Relaxed structures from a DFT study of a regular Zn-O bond near the interface of amorphous HfO2 on amorphous InGaZn4O7

They can include metastable forms and reference structures, such as a clean host or a free molecule. Learned potentials proposed many of the starting structures, and made any amorphous part.

A reaction's end (Ga11H2Hf40In11O157Zn44), relaxed in r2SCAN:
265
Lattice="11 0 0 0 11 0 0 0 26.5684" pbc="T T T"
O 4.369 8.609 0.134
O 10.938 7.102 0.561
O 2.931 6.464 0.654
In 1.471 2.508 0.826
O 6.759 8.963 0.907
O 9.701 9.486 0.896
Zn 0.138 10.78 1.049
Zn 7.322 7.101 1.114
O 6.162 5.539 1.327
Zn 5.899 1.78 1.402
Zn 2.832 8.358 1.432
O 1.275 4.465 1.461
O 1.835 9.954 1.514
O 5.154 10.969 1.527
In 7.974 10.507 1.581
O 10.856 1.569 2.021
Zn 4.41 6.017 1.954
Zn 3.311 0.049 2.147
Zn 10.165 7.924 2.178
O 7.795 1.431 2.33
O 2.623 1.857 2.462
Zn 5.521 9.139 2.493
O 5.419 3.211 2.592
O 8.903 4.12 2.666
Zn 6.928 4.356 2.69
Ga 9.299 2.355 2.765
O 8.419 7.249 2.78
O 4.224 7.799 2.863
Zn 1.47 5.166 3.202
O 3.45 5.412 3.602
O 0.119 6.504 3.647
O 7.035 9.944 3.575
Zn 0.987 1.838 3.705
In 3.738 3.206 3.722
O 10.258 9.168 3.91
O 3.989 10.585 4.008
In 9.054 5.701 4.109
Zn 5.79 0.246 4.36
O 1.723 3.519 4.436
Zn 8.201 8.667 4.417
O 9.964 1.881 4.509
O 7.102 4.879 4.617
Ga 3.627 7.045 4.583
O 2.196 8.351 4.575
Zn 10.141 10.943 4.69
Ga 0.41 7.953 4.759
O 5.026 2.059 5.033
O 1.27 0.296 5.091
Ga 2.74 10.032 5.164
Zn 6.363 3.363 5.453
O 8.289 7.197 5.658
O 5.056 7.378 5.696
Zn 1.06 4.683 5.91
O 10.063 4.958 5.853
Zn 9.571 3.068 6.091
Zn 6.54 6.145 6.081
O 8.909 10.421 6.094
O 2.384 6.091 6.261
O 6.019 10.849 6.372
Ga 1.19 1.346 6.642
O 0.11 7.944 6.569
O 7.775 2.431 6.725
Zn 5.374 8.989 6.712
Zn 4.686 1.3 6.767
Ga 7.695 0.516 6.922
O 0.465 2.989 6.928
O 5.364 4.504 6.865
O 3.302 9.491 6.88
In 9.486 6.57 7.306
Zn 10.203 9.579 7.326
O 2.865 1.133 7.396
Zn 3.726 5.304 7.451
Zn 2.018 7.68 7.528
O 0.136 0.287 7.73
O 7.648 5.528 7.948
O 6.357 8.342 8.314
In 6.611 3.653 8.394
O 5.255 2.021 8.502
Ga 2.69 10.467 8.468
O 7.728 0.283 8.739
Zn 0.655 3.872 8.717
O 10.687 5.551 8.724
O 9.4 8.396 8.698
O 3.523 6.906 8.823
O 2.62 4.149 8.871
O 1.504 9.082 8.858
Zn 3.349 2.37 9.2
Zn 4.651 8.375 9.426
Ga 0.276 0.921 9.466
Zn 5.805 0.559 9.624
In 6.758 6.458 9.581
O 4.243 10.277 9.573
O 2.084 0.797 9.837
O 10.7 2.591 9.844
In 7.699 9.344 9.752
O 5.375 4.892 9.994
In 10.91 8.917 10.244
Zn 8.343 1.38 10.411
O 7.414 3.127 10.392
In 3.329 5.512 10.412
O 10.139 10.87 10.404
Ga 10.291 5.894 10.459
O 6.083 8.001 10.825
O 8.438 6.1 10.866
O 4.109 2.139 11.047
O 0.543 7.116 11.033
O 6.979 0 11.105
Zn 5.634 3.377 11.349
O 8.916 8.819 11.427
In 3.393 0.054 11.52
Zn 8.436 4.271 11.662
O 10.442 4.563 11.745
Zn 10.84 2.644 11.811
O 1.663 9.814 11.872
Zn 2.103 7.947 12.047
O 2.314 4.669 12.068
O 3.76 6.92 12.053
Zn 9.301 10.584 12.21
O 9.139 1.601 12.306
Zn 2.808 2.753 12.409
Zn 8.29 7.367 12.53
Ga 5.201 7.993 12.534
O 4.745 9.771 12.519
Zn 6.378 10.797 12.949
O 1.135 1.946 13.02
O 5.184 4.068 13.115
Zn 0.589 5.517 13.06
O 6.524 7.056 13.443
O 3.765 0.96 13.491
Zn 3.564 5.229 13.543
Zn 1.04 10.668 13.5
O 8.193 4.115 13.585
O 6.537 1.638 13.726
O 1.405 7.253 13.696
Ga 8.261 2.281 13.834
O 9.538 6.627 13.845
O 10.093 9.834 13.793
Zn 6.486 5.087 14.061
H 10.836 0.844 14.193
Zn 10.702 8.081 14.348
O 7.145 9.613 14.318
O 3.053 3.288 14.414
Hf 4.859 2.291 14.687
O 0.017 4.354 14.677
O 4.494 8.379 14.739
Zn 4.078 10.355 14.664
H 0.168 0.669 14.846
O 2.078 9.99 15.019
Hf 1.242 2.848 15.068
O 9.172 1.506 15.205
O 3.18 5.93 15.327
Hf 9.3 5.289 15.377
Hf 2.537 7.845 15.371
Hf 8.752 10.287 15.412
Hf 6.504 7.887 15.539
O 7.298 5.945 15.648
O 5.245 3.881 15.952
O 4.806 0.784 16.064
O 0.636 7.747 16.111
O 8.48 8.358 16.157
O 0.849 1.389 16.346
O 8.257 3.786 16.256
O 10.401 9.976 16.515
O 7.598 0.376 16.673
O 1.984 3.614 16.83
Hf 3.544 4.878 17.045
O 5.31 6.56 16.993
O 5.881 9.107 17.043
Hf 1.385 10.421 17.063
Hf 8.795 2.067 17.237
O 9.795 6.034 17.171
O 2.885 8.838 17.176
Hf 6.661 4.693 17.4
Hf 10.178 8.036 17.482
Hf 5.86 0.096 17.724
O 10.267 3.5 18.092
Hf 4.46 7.965 18.194
O 2.158 0.7 18.349
O 10.135 0.962 18.343
O 7.267 2.824 18.32
Hf 0.997 2.329 18.389
O 2.998 6.297 18.367
O 4.909 4.258 18.464
O 0.443 9.364 18.625
O 7.67 5.83 18.764
O 8.809 8.662 18.944
O 4.698 9.903 18.978
O 7.417 0.248 19.128
O 5.097 1.51 19.24
Hf 9.566 5.12 19.199
O 2.268 3.79 19.321
O 0.261 6.832 19.307
Hf 9.297 10.623 19.629
O 5.608 7.432 19.83
Hf 4.158 3.234 20.064
Hf 1.81 5.654 20.125
Hf 7.649 7.686 20.29
Hf 7.172 1.996 20.372
O 8.636 3.638 20.387
Hf 1.052 8.768 20.425
O 0.601 1.982 20.459
Hf 4.327 10.981 20.583
O 2.696 7.558 20.707
O 2.384 10.286 20.666
O 10.923 4.686 20.752
O 8.949 1.136 20.9
O 8.95 6.395 20.951
O 5.863 3.447 21.108
O 10.838 10.326 21.056
O 3.324 1.686 21.194
O 3.561 5.009 21.223
O 8.309 9.509 21.318
O 6.114 0.532 21.487
Hf 10.041 2.746 21.529
Hf 4.667 7.347 21.682
Hf 1.553 0.763 21.821
O 4.71 9.421 21.88
O 10.928 7.941 22.068
O 6.697 7.947 22.162
O 1.377 5.89 22.34
Hf 10.17 5.888 22.498
O 7.763 2.51 22.685
O 5.708 5.877 22.687
Hf 6.586 10.006 22.707
O 10.81 1.142 22.944
O 1.67 3.178 22.895
Hf 9.892 9.852 22.883
Hf 6.487 4.053 22.994
O 1.503 9.694 23.038
Hf 2.892 4.605 23.144
O 10.263 3.92 23.201
O 3.567 7.335 23.389
O 8.247 5.467 23.461
Hf 1.532 7.673 23.464
O 4.58 3.448 23.631
O 8.265 10.861 23.579
O 2.361 0.948 23.776
O 8.835 8.233 23.787
Hf 7.085 7.063 24.109
O 5.69 0.582 24.267
Hf 0.48 2.457 24.485
O 10.944 6.708 24.494
O 6.053 8.885 24.51
Hf 7.722 1.493 24.642
O 2.439 5.671 24.838
O 10.711 9.708 24.806
Hf 4.031 1.849 24.857
Zn 9.093 4.131 24.908
O 7.139 3.562 24.996
Hf 1.795 10.413 25.006
O 9.506 2.086 25.117
O 5.579 6.108 25.282
O 2.099 8.395 25.298
O 2.35 2.926 25.534
Hf 3.892 7.152 25.473
O 10.943 4.108 25.733
Hf 9.83 8.085 25.658
O 3.621 0.01 25.793
O 8.168 6.99 25.924
O 0.796 0.886 26.056
Hf 5.534 10.178 26.063
O 7.245 0.408 26.339
Zn 5.869 4.386 26.283
O 5.035 2.607 26.399
Hf 1.068 5.635 26.389

A reaction's end (Ga11H2Hf40In11O157Zn44), relaxed in r2SCAN:
265
Lattice="11 0 0 0 11 0 0 0 26.5684" pbc="T T T"
O 4.379 8.609 0.141
O 10.938 7.109 0.55
O 2.943 6.469 0.666
In 1.458 2.507 0.848
O 6.766 8.964 0.911
O 9.71 9.49 0.861
Zn 7.335 7.105 1.119
Zn 0.151 10.774 1.06
O 6.174 5.543 1.319
Zn 5.905 1.785 1.423
O 1.283 4.469 1.482
Zn 2.856 8.359 1.459
O 1.857 9.956 1.488
O 5.166 10.974 1.516
In 7.987 10.503 1.586
O 10.855 1.564 2.024
Zn 4.426 6.012 1.968
Zn 3.323 0.057 2.144
Zn 10.166 7.927 2.175
O 7.8 1.435 2.316
O 2.628 1.857 2.469
Zn 5.537 9.143 2.51
O 5.406 3.235 2.574
O 8.907 4.119 2.67
Zn 6.932 4.358 2.691
Ga 9.3 2.354 2.78
O 8.427 7.259 2.776
O 4.244 7.796 2.873
Zn 1.478 5.176 3.221
O 3.459 5.418 3.611
O 0.123 6.515 3.632
O 7.055 9.954 3.573
Zn 0.991 1.842 3.708
In 3.742 3.212 3.731
O 10.271 9.186 3.893
O 4.011 10.571 3.987
In 9.049 5.715 4.109
Zn 5.802 0.249 4.363
O 1.729 3.525 4.439
O 9.972 1.876 4.516
Zn 8.224 8.71 4.47
O 7.099 4.88 4.612
Ga 3.635 7.048 4.599
O 2.204 8.356 4.57
Ga 0.413 7.963 4.746
Zn 10.164 10.94 4.734
O 5.036 2.061 5.022
O 1.3 0.306 5.074
Ga 2.762 10.036 5.154
Zn 6.381 3.358 5.463
O 8.28 7.199 5.656
O 5.063 7.384 5.712
O 10.06 4.966 5.841
Zn 1.057 4.702 5.91
Zn 9.58 3.075 6.101
Zn 6.54 6.142 6.085
O 8.908 10.367 6.1
O 2.397 6.102 6.256
O 6.026 10.851 6.358
O 0.096 7.926 6.547
Ga 1.207 1.376 6.615
O 7.787 2.422 6.712
Zn 5.396 8.99 6.738
Zn 4.695 1.306 6.761
Ga 7.71 0.501 6.915
O 0.484 3.018 6.915
O 5.364 4.503 6.856
O 3.333 9.512 6.866
In 9.475 6.58 7.308
O 2.867 1.148 7.395
Zn 10.248 9.562 7.379
Zn 3.731 5.304 7.451
Zn 2.014 7.675 7.512
O 0.089 0.341 7.647
O 7.633 5.541 7.95
In 6.605 3.667 8.403
O 6.386 8.372 8.351
Ga 2.674 10.471 8.445
O 5.243 2.038 8.489
O 7.679 0.288 8.726
Zn 0.661 3.894 8.714
O 10.661 5.546 8.713
O 9.43 8.362 8.744
O 1.427 9.121 8.733
O 3.525 6.934 8.833
O 2.628 4.159 8.854
Zn 3.322 2.361 9.185
Ga 0.217 0.924 9.4
Zn 4.678 8.393 9.442
Zn 5.768 0.534 9.572
In 6.761 6.5 9.585
O 4.204 10.274 9.57
O 2.023 0.771 9.82
O 10.687 2.602 9.796
In 7.799 9.385 9.813
O 5.386 4.909 9.994
O 10.025 10.839 10.227
In 0.009 8.939 10.297
Zn 8.264 1.347 10.428
O 7.396 3.136 10.394
In 3.348 5.515 10.398
Ga 10.26 5.926 10.441
O 8.416 6.143 10.886
O 6.089 8.036 10.865
O 4.079 2.121 11.018
O 0.569 7.077 11.006
O 6.895 10.991 11.075
Zn 5.609 3.353 11.323
In 3.348 0.005 11.506
O 9.007 8.904 11.53
Zn 10.746 2.65 11.736
Zn 8.416 4.286 11.661
O 10.402 4.592 11.718
O 1.754 9.59 11.752
O 2.355 4.676 12.046
O 3.826 6.836 12.129
Zn 2.128 7.775 12.088
O 9.069 1.628 12.265
Zn 9.677 10.685 12.258
H 0.286 0.425 12.405
Zn 2.804 2.744 12.387
Zn 8.293 7.436 12.546
Ga 5.208 7.994 12.567
O 4.714 9.779 12.606
Zn 6.424 10.762 12.923
Zn 0.626 5.396 13.026
O 1.033 2.42 13.061
O 5.206 3.994 13.133
O 3.652 1.007 13.456
O 6.531 7.028 13.452
Zn 1.014 10.539 13.503
O 8.219 4.072 13.6
Zn 3.597 5.205 13.551
O 6.554 1.578 13.789
O 1.366 7.136 13.75
Ga 8.281 2.231 13.854
O 9.447 6.62 13.897
Zn 6.516 5.074 13.985
O 10.065 9.797 13.994
O 7.056 9.543 14.325
Zn 10.677 8.004 14.366
O 3.082 3.336 14.485
Zn 4.053 10.305 14.588
Hf 4.841 2.254 14.681
O 4.455 8.273 14.747
O 0.034 4.447 14.762
O 2.092 9.84 14.913
Hf 1.238 2.899 14.994
O 9.278 1.423 15.193
H 10.725 1.037 15.403
Hf 9.254 5.24 15.366
O 3.149 5.837 15.385
Hf 2.536 7.751 15.386
Hf 8.639 10.217 15.418
Hf 6.441 7.813 15.557
O 0.705 1.034 15.663
O 7.232 5.868 15.653
O 4.714 0.702 16.02
O 5.199 3.776 16.037
O 0.605 7.924 16.163
O 8.393 8.3 16.189
O 8.214 3.705 16.255
O 7.452 0.474 16.535
O 10.19 9.995 16.685
O 1.927 3.394 16.892
Hf 1.247 10.262 16.91
O 5.304 6.546 17.027
O 5.826 9.093 17.038
Hf 3.467 4.72 17.058
O 9.763 6.01 17.155
O 2.847 8.793 17.174
Hf 8.667 2.014 17.287
Hf 6.614 4.699 17.41
Hf 10.086 7.996 17.511
Hf 5.782 0.075 17.67
O 1.928 0.721 18.011
O 10.252 3.513 18.103
Hf 4.407 7.927 18.209
O 10.143 1.028 18.318
O 2.94 6.221 18.324
O 7.234 2.895 18.385
Hf 0.904 2.342 18.525
O 4.872 4.267 18.504
O 0.374 9.35 18.648
O 7.662 5.841 18.783
O 7.491 0.339 18.982
O 8.751 8.666 18.953
O 4.673 9.884 18.979
O 5.06 1.491 19.216
Hf 9.553 5.113 19.215
O 0.222 6.801 19.304
O 2.261 3.773 19.359
Hf 9.328 10.611 19.588
O 5.594 7.42 19.83
Hf 4.16 3.235 20.098
Hf 1.807 5.658 20.109
Hf 7.628 7.664 20.295
Hf 7.185 1.996 20.364
O 8.627 3.64 20.419
Hf 1.062 8.78 20.411
O 0.602 1.974 20.518
O 2.728 7.575 20.611
O 2.364 10.33 20.562
Hf 4.333 10.968 20.58
O 10.919 4.666 20.77
O 8.96 1.117 20.871
O 8.954 6.4 20.968
O 5.866 3.417 21.132
O 10.846 10.337 21.059
O 3.322 1.666 21.211
O 3.577 5.043 21.209
O 8.307 9.516 21.297
O 6.147 0.504 21.436
Hf 10.004 2.737 21.582
Hf 4.662 7.343 21.675
Hf 1.564 0.724 21.857
O 4.685 9.427 21.894
O 10.934 7.976 22.072
O 6.681 7.961 22.16
O 1.385 5.935 22.322
Hf 10.188 5.888 22.498
O 7.815 2.514 22.678
O 5.726 5.87 22.665
Hf 6.571 10.013 22.717
O 1.71 3.245 22.95
Hf 9.854 9.854 22.852
O 10.819 1.146 22.958
Hf 6.519 4.056 22.998
O 1.633 9.712 23.002
O 10.278 3.928 23.224
Hf 2.933 4.672 23.151
O 3.546 7.279 23.371
O 8.253 5.468 23.463
Hf 1.515 7.704 23.476
O 4.598 3.474 23.644
O 8.257 10.867 23.574
O 2.342 0.99 23.798
O 8.814 8.247 23.782
Hf 7.084 7.062 24.105
O 5.702 0.585 24.243
Hf 0.519 2.463 24.497
O 10.936 6.706 24.485
O 6.036 8.877 24.509
Hf 7.738 1.493 24.662
O 10.766 9.655 24.729
Hf 4.045 1.874 24.863
Zn 9.117 4.129 24.925
O 2.438 5.669 24.866
O 7.162 3.562 24.992
Hf 1.823 10.423 25.011
O 9.525 2.083 25.117
O 5.576 6.101 25.267
O 2.126 8.403 25.296
Hf 3.892 7.156 25.482
O 2.375 2.91 25.587
Hf 9.829 8.088 25.649
O 3.643 0.016 25.776
O 10.964 4.097 25.757
O 8.17 6.989 25.916
O 0.798 0.87 26.055
Hf 5.545 10.176 26.069
O 7.27 0.386 26.327
Zn 5.888 4.39 26.284
O 5.084 2.596 26.389
Hf 1.078 5.633 26.416

A reaction's end (Ga11H2Hf40In11O157Zn44), relaxed in r2SCAN:
265
Lattice="11 0 0 0 11 0 0 0 26.5684" pbc="T T T"
O 4.389 8.612 0.147
O 10.95 7.11 0.552
O 2.955 6.473 0.662
In 1.46 2.506 0.851
O 6.777 8.964 0.912
O 9.718 9.489 0.868
Zn 7.342 7.103 1.113
Zn 0.161 10.773 1.054
O 6.177 5.544 1.319
Zn 5.904 1.788 1.428
O 1.291 4.472 1.482
Zn 2.861 8.361 1.455
O 1.86 9.956 1.509
O 5.168 10.974 1.524
In 7.993 10.507 1.584
O 10.855 1.564 2.027
Zn 4.427 6.013 1.97
Zn 3.326 0.055 2.16
Zn 10.171 7.922 2.177
O 7.8 1.435 2.318
O 2.624 1.855 2.479
Zn 5.541 9.137 2.501
O 5.401 3.237 2.58
O 8.902 4.121 2.68
Zn 6.926 4.362 2.699
Ga 9.299 2.356 2.779
O 8.428 7.253 2.782
O 4.245 7.798 2.879
Zn 1.474 5.175 3.225
O 3.455 5.418 3.615
O 7.051 9.952 3.576
Zn 0.987 1.839 3.718
In 3.737 3.212 3.738
O 0.118 6.51 3.652
O 10.262 9.176 3.908
O 3.998 10.581 4.012
In 9.048 5.709 4.122
Zn 5.798 0.239 4.374
O 1.722 3.524 4.446
Zn 8.213 8.688 4.448
O 9.964 1.878 4.518
O 7.093 4.884 4.624
Ga 3.63 7.048 4.603
O 2.198 8.352 4.577
Zn 10.147 10.94 4.721
Ga 0.409 7.959 4.765
O 5.035 2.062 5.03
O 1.276 0.298 5.091
Ga 2.745 10.032 5.169
Zn 6.37 3.365 5.475
O 8.279 7.201 5.669
O 5.056 7.384 5.716
Zn 1.054 4.693 5.92
O 10.054 4.964 5.863
Zn 9.569 3.071 6.106
Zn 6.533 6.146 6.098
O 8.902 10.397 6.107
O 2.384 6.094 6.272
O 6.019 10.848 6.377
Ga 1.191 1.357 6.638
O 0.096 7.942 6.572
O 7.776 2.426 6.731
Zn 5.373 8.99 6.744
Zn 4.683 1.301 6.764
Ga 7.697 0.508 6.936
O 0.467 3.001 6.927
O 5.355 4.509 6.877
O 3.307 9.5 6.884
In 9.472 6.582 7.324
O 2.861 1.14 7.397
Zn 10.206 9.571 7.37
Zn 3.718 5.307 7.486
Zn 1.995 7.662 7.552
O 0.111 0.304 7.704
O 7.634 5.535 7.97
O 6.355 8.35 8.348
In 6.593 3.66 8.413
O 5.243 2.024 8.494
Ga 2.673 10.465 8.463
O 7.713 0.279 8.75
Zn 0.651 3.895 8.718
O 10.7 5.584 8.726
O 3.501 6.901 8.847
O 9.411 8.396 8.752
O 1.47 9.092 8.835
O 2.613 4.156 8.892
Zn 3.326 2.366 9.201
Ga 0.247 0.934 9.44
Zn 4.639 8.362 9.453
Zn 5.755 0.559 9.625
In 6.74 6.471 9.605
O 4.208 10.258 9.589
O 2.051 0.782 9.826
O 10.678 2.606 9.803
In 7.716 9.353 9.8
O 5.356 4.901 10.028
In 10.96 8.949 10.313
Zn 8.28 1.364 10.427
O 7.379 3.128 10.4
O 10.116 10.886 10.385
In 3.301 5.512 10.458
Ga 10.285 5.932 10.458
O 8.436 6.136 10.873
O 6.06 8.01 10.859
O 4.089 2.101 11.024
O 0.548 7.115 11.079
O 6.912 10.995 11.095
Zn 5.583 3.357 11.355
O 8.947 8.876 11.5
In 3.342 10.99 11.518
Zn 8.418 4.284 11.633
O 10.421 4.562 11.706
Zn 10.778 2.642 11.761
O 1.597 9.803 11.919
O 2.304 4.584 12.096
O 3.715 6.907 12.076
Zn 2.074 7.964 12.181
Zn 9.427 10.637 12.246
O 9.094 1.61 12.291
Zn 2.765 2.658 12.416
Zn 8.302 7.397 12.549
Ga 5.172 7.95 12.577
O 4.719 9.747 12.597
Zn 6.397 10.782 12.945
O 1.025 1.829 12.951
Zn 0.562 5.459 13.058
O 5.125 3.996 13.159
O 3.723 0.967 13.434
O 6.549 7.018 13.412
O 8.163 4.116 13.551
Zn 3.472 5.096 13.641
Zn 1.066 10.861 13.681
O 6.562 1.618 13.778
O 1.406 7.113 13.781
Ga 8.29 2.288 13.865
O 9.555 6.678 13.876
O 10.224 9.974 13.871
Zn 6.46 5.077 13.988
Zn 10.762 8.124 14.332
O 7.182 9.585 14.277
O 2.939 3.187 14.476
O 10.896 4.27 14.581
Zn 4.091 10.257 14.59
Hf 4.825 2.233 14.668
O 4.529 8.194 14.721
O 2.203 9.709 14.874
Hf 1.087 2.688 14.972
O 9.347 1.548 15.181
Hf 9.277 5.269 15.336
O 3.111 5.737 15.449
Hf 2.593 7.699 15.432
Hf 8.763 10.324 15.368
Hf 6.517 7.845 15.529
O 1.011 0.838 15.57
O 7.27 5.904 15.604
O 4.813 0.645 15.978
O 5.149 3.794 16
O 8.482 8.351 16.116
O 8.193 3.764 16.219
O 0.658 7.934 16.16
O 7.551 0.46 16.532
O 10.272 9.994 16.613
O 1.627 3.398 16.806
Hf 1.321 10.274 16.857
O 5.399 6.588 17.016
O 5.89 9.094 17.025
Hf 3.335 4.566 17.113
O 9.818 6.021 17.124
Hf 8.713 2.08 17.224
O 2.91 8.774 17.192
H 3.349 2.146 17.364
H 4.047 2.406 17.447
Hf 6.585 4.731 17.365
Hf 10.111 8.026 17.47
Hf 5.87 0.04 17.663
O 1.917 0.735 18.061
O 10.175 3.507 18.107
Hf 4.465 7.909 18.2
O 10.139 1.023 18.284
O 7.227 2.866 18.33
O 2.956 6.192 18.278
Hf 0.844 2.32 18.528
O 4.878 4.285 18.495
O 0.343 9.393 18.647
O 7.672 5.827 18.745
O 8.758 8.662 18.919
O 7.493 0.272 19.002
O 4.723 9.876 18.97
O 5.122 1.48 19.234
O 2.303 3.788 19.201
Hf 9.535 5.116 19.201
O 0.278 6.845 19.318
Hf 9.359 10.599 19.569
O 5.63 7.416 19.837
Hf 4.182 3.234 20.087
Hf 1.835 5.668 20.066
Hf 7.186 1.979 20.312
Hf 7.654 7.691 20.297
O 8.614 3.647 20.409
Hf 1.071 8.768 20.377
O 0.605 1.999 20.529
O 2.766 7.563 20.572
O 2.388 10.313 20.558
Hf 4.353 10.967 20.562
O 10.932 4.669 20.74
O 8.969 1.119 20.84
O 8.971 6.407 20.945
O 5.883 3.406 21.118
O 10.873 10.341 21.055
O 3.32 1.669 21.173
O 3.561 4.99 21.179
O 8.344 9.512 21.289
O 6.159 0.509 21.443
Hf 9.981 2.738 21.583
Hf 4.683 7.376 21.672
Hf 1.572 0.715 21.838
O 4.698 9.438 21.899
O 10.945 7.984 22.066
O 6.7 7.979 22.166
O 1.402 5.947 22.305
Hf 10.217 5.889 22.469
O 5.729 5.873 22.645
O 7.853 2.524 22.683
Hf 6.584 10.032 22.729
Hf 9.876 9.863 22.848
O 10.832 1.145 22.954
O 1.735 3.263 22.969
Hf 6.541 4.062 22.976
O 1.641 9.717 23.002
Hf 2.958 4.688 23.14
O 10.297 3.937 23.213
O 8.267 5.48 23.44
O 3.553 7.274 23.358
Hf 1.523 7.709 23.472
O 4.62 3.479 23.636
O 8.275 10.881 23.568
O 2.358 0.994 23.782
O 8.822 8.265 23.79
Hf 7.1 7.067 24.1
O 5.72 0.584 24.239
Hf 0.538 2.467 24.49
O 10.949 6.71 24.48
O 6.035 8.877 24.513
Hf 7.754 1.504 24.663
O 10.782 9.657 24.732
Hf 4.057 1.883 24.857
Zn 9.135 4.139 24.907
O 2.454 5.673 24.865
O 7.178 3.576 24.979
Hf 1.838 10.43 24.999
O 9.541 2.091 25.115
O 5.589 6.107 25.259
O 2.146 8.412 25.289
Hf 3.906 7.163 25.476
O 2.392 2.903 25.597
Hf 9.842 8.09 25.645
O 10.982 4.1 25.75
O 3.656 0.022 25.77
O 8.183 6.986 25.914
O 0.811 0.87 26.053
Hf 5.553 10.18 26.069
O 7.28 0.386 26.325
Zn 5.903 4.396 26.272
O 5.108 2.597 26.381
Hf 1.092 5.635 26.412
